Relaxed crystal structures

Hf2In2N (P-3m1), relaxed in r2SCAN+rVV10:
{"group": "P-3m1", "cell": {"a": 3.229, "c": 9.943}, "sites": [["N", "1a", 0, 0, 0], ["Hf", "2d", "1/3", "2/3", 0.1265], ["In", "2d", "2/3", "1/3", 0.3707]]}

Hf2In2N (P63/mmc), relaxed in r2SCAN+rVV10:
{"group": "P6_3/mmc", "cell": {"a": 3.24, "c": 20.305}, "sites": [["N", "2a", 0, 0, 0], ["Hf", "4f", "1/3", "2/3", 0.061], ["In", "4f", "2/3", "1/3", 0.1806]]}

Sc3Pb2N2 (R-3m), relaxed in r2SCAN+rVV10:
{"group": "R-3m", "cell": {"a": 3.256, "c": 41.691}, "sites": [["Sc", "3a", 0, 0, 0], ["Sc", "6c", 0, 0, 0.2743], ["N", "6c", 0, 0, 0.3652], ["Pb", "6c", 0, 0, 0.1242]]}

Sc3Pb2N2 (P-3m1), relaxed in r2SCAN+rVV10:
{"group": "P-3m1", "cell": {"a": 3.272, "c": 13.16}, "sites": [["Sc", "1a", 0, 0, 0], ["N", "2d", "1/3", "2/3", 0.1008], ["Sc", "2d", "2/3", "1/3", 0.1856], ["Pb", "2c", 0, 0, 0.3797]]}

Sc3Hg2N2 (R-3m), relaxed in r2SCAN+rVV10:
{"group": "R-3m", "cell": {"a": 3.229, "c": 36.411}, "sites": [["Sc", "3a", 0, 0, 0], ["Sc", "6c", 0, 0, 0.2652], ["N", "6c", 0, 0, 0.3699], ["Hg", "6c", 0, 0, 0.1325]]}

Sc3Hg4N2 (P-3m1), relaxed in r2SCAN+rVV10:
{"group": "P-3m1", "cell": {"a": 3.253, "c": 16.885}, "sites": [["Sc", "1a", 0, 0, 0], ["N", "2d", "1/3", "2/3", 0.0791], ["Sc", "2d", "2/3", "1/3", 0.1447], ["Hg", "2c", 0, 0, 0.2834], ["Hg", "2d", "2/3", "1/3", 0.4282]]}

InW2N3 (P-6m2), relaxed in r2SCAN+rVV10:
{"group": "P-6m2", "cell": {"a": 2.891, "c": 9.813}, "sites": [["N", "1a", 0, 0, 0], ["W", "2h", "1/3", "2/3", 0.1449], ["N", "2g", 0, 0, 0.2674], ["In", "1b", 0, 0, 0.5]]}

InW2N3 (P-6m2), relaxed in r2SCAN:
{"group": "P-6m2", "cell": {"a": 2.898, "c": 9.839}, "sites": [["N", "1a", 0, 0, 0], ["W", "2h", "1/3", "2/3", 0.1447], ["N", "2g", 0, 0, 0.2668], ["In", "1b", 0, 0, 0.5]]}

In2W2N3 (P-6m2), relaxed in r2SCAN+rVV10:
{"group": "P-6m2", "cell": {"a": 2.923, "c": 12.752}, "sites": [["N", "1a", 0, 0, 0], ["W", "2h", "1/3", "2/3", 0.1108], ["N", "2g", 0, 0, 0.2049], ["In", "2g", 0, 0, 0.3774]]}

ScIn2W2N4 (R-3m), relaxed in r2SCAN+rVV10:
{"group": "R-3m", "cell": {"a": 2.975, "c": 45.658}, "sites": [["Sc", "3a", 0, 0, 0], ["N", "6c", 0, 0, 0.3627], ["W", "6c", 0, 0, 0.2752], ["N", "6c", 0, 0, 0.4176], ["In", "6c", 0, 0, 0.4664]]}

In2Ta4N5 (P-6m2), relaxed in r2SCAN+rVV10:
{"group": "P-6m2", "cell": {"a": 2.987, "c": 18.431}, "sites": [["N", "1a", 0, 0, 0], ["Ta", "2h", "1/3", "2/3", 0.0778], ["N", "2g", 0, 0, 0.153], ["Ta", "2h", "1/3", "2/3", 0.2341], ["N", "2g", 0, 0, 0.2969], ["In", "2g", 0, 0, 0.4154]]}

In3W4N6 (P-6m2), relaxed in r2SCAN+rVV10:
{"group": "P-6m2", "cell": {"a": 2.909, "c": 22.547}, "sites": [["In", "1a", 0, 0, 0], ["N", "2g", 0, 0, 0.1012], ["W", "2h", "1/3", "2/3", 0.1542], ["N", "2g", 0, 0, 0.2176], ["W", "2h", "1/3", "2/3", 0.2799], ["N", "2g", 0, 0, 0.3334], ["In", "2g", 0, 0, 0.4311]]}

In2Mo2N3 (P-6m2), relaxed in r2SCAN+rVV10:
{"group": "P-6m2", "cell": {"a": 2.923, "c": 12.702}, "sites": [["N", "1a", 0, 0, 0], ["Mo", "2h", "1/3", "2/3", 0.1101], ["N", "2g", 0, 0, 0.2047], ["In", "2g", 0, 0, 0.3765]]}

ScIn2W4N6 (R-3m), relaxed in r2SCAN+rVV10:
{"group": "R-3m", "cell": {"a": 2.932, "c": 62.932}, "sites": [["Sc", "3a", 0, 0, 0], ["N", "6c", 0, 0, 0.3563], ["W", "6c", 0, 0, 0.2903], ["N", "6c", 0, 0, 0.3992], ["W", "6c", 0, 0, 0.2453], ["N", "6c", 0, 0, 0.4403], ["In", "6c", 0, 0, 0.4755]]}

In4W6N9 (P-6m2), relaxed in r2SCAN+rVV10:
{"group": "P-6m2", "cell": {"a": 2.903, "c": 32.357}, "sites": [["N", "1a", 0, 0, 0], ["W", "2h", "1/3", "2/3", 0.0439], ["N", "2g", 0, 0, 0.0809], ["In", "2g", 0, 0, 0.1515], ["N", "2g", 0, 0, 0.222], ["W", "2h", "1/3", "2/3", 0.259], ["N", "2g", 0, 0, 0.3032], ["W", "2h", "1/3", "2/3", 0.3466], ["N", "2g", 0, 0, 0.384], ["In", "2g", 0, 0, 0.452]]}

In4W6N9 (R3m), relaxed in r2SCAN+rVV10:
{"group": "R3m", "cell": {"a": 2.904, "c": 97.172}, "sites": [["N", "3a", 0, 0, 0], ["N", "3a", 0, 0, 0.0269], ["N", "3a", 0, 0, 0.9731], ["N", "3a", 0, 0, 0.0739], ["N", "3a", 0, 0, 0.9261], ["N", "3a", 0, 0, 0.1009], ["N", "3a", 0, 0, 0.8991], ["N", "3a", 0, 0, 0.1278], ["N", "3a", 0, 0, 0.8722], ["In", "3a", 0, 0, 0.0504], ["In", "3a", 0, 0, 0.9496], ["In", "3a", 0, 0, 0.1505], ["In", "3a", 0, 0, 0.8495], ["W", "3a", 0, 0, 0.3479], ["W", "3a", 0, 0, 0.3187], ["W", "3a", 0, 0, 0.4195], ["W", "3a", 0, 0, 0.2472], ["W", "3a", 0, 0, 0.4487], ["W", "3a", 0, 0, 0.218]]}

In4W6N9 (P-62m), relaxed in r2SCAN+rVV10:
{"group": "P-62m", "cell": {"a": 4.983, "c": 12.84}, "sites": [["N", "1a", 0, 0, 0], ["N", "2c", "1/3", "2/3", 0], ["W", "6i", 0.3308, 0, 0.111], ["N", "2e", 0, 0, 0.2041], ["N", "4h", "1/3", "2/3", 0.2045], ["In", "4h", "1/3", "2/3", 0.3769]]}
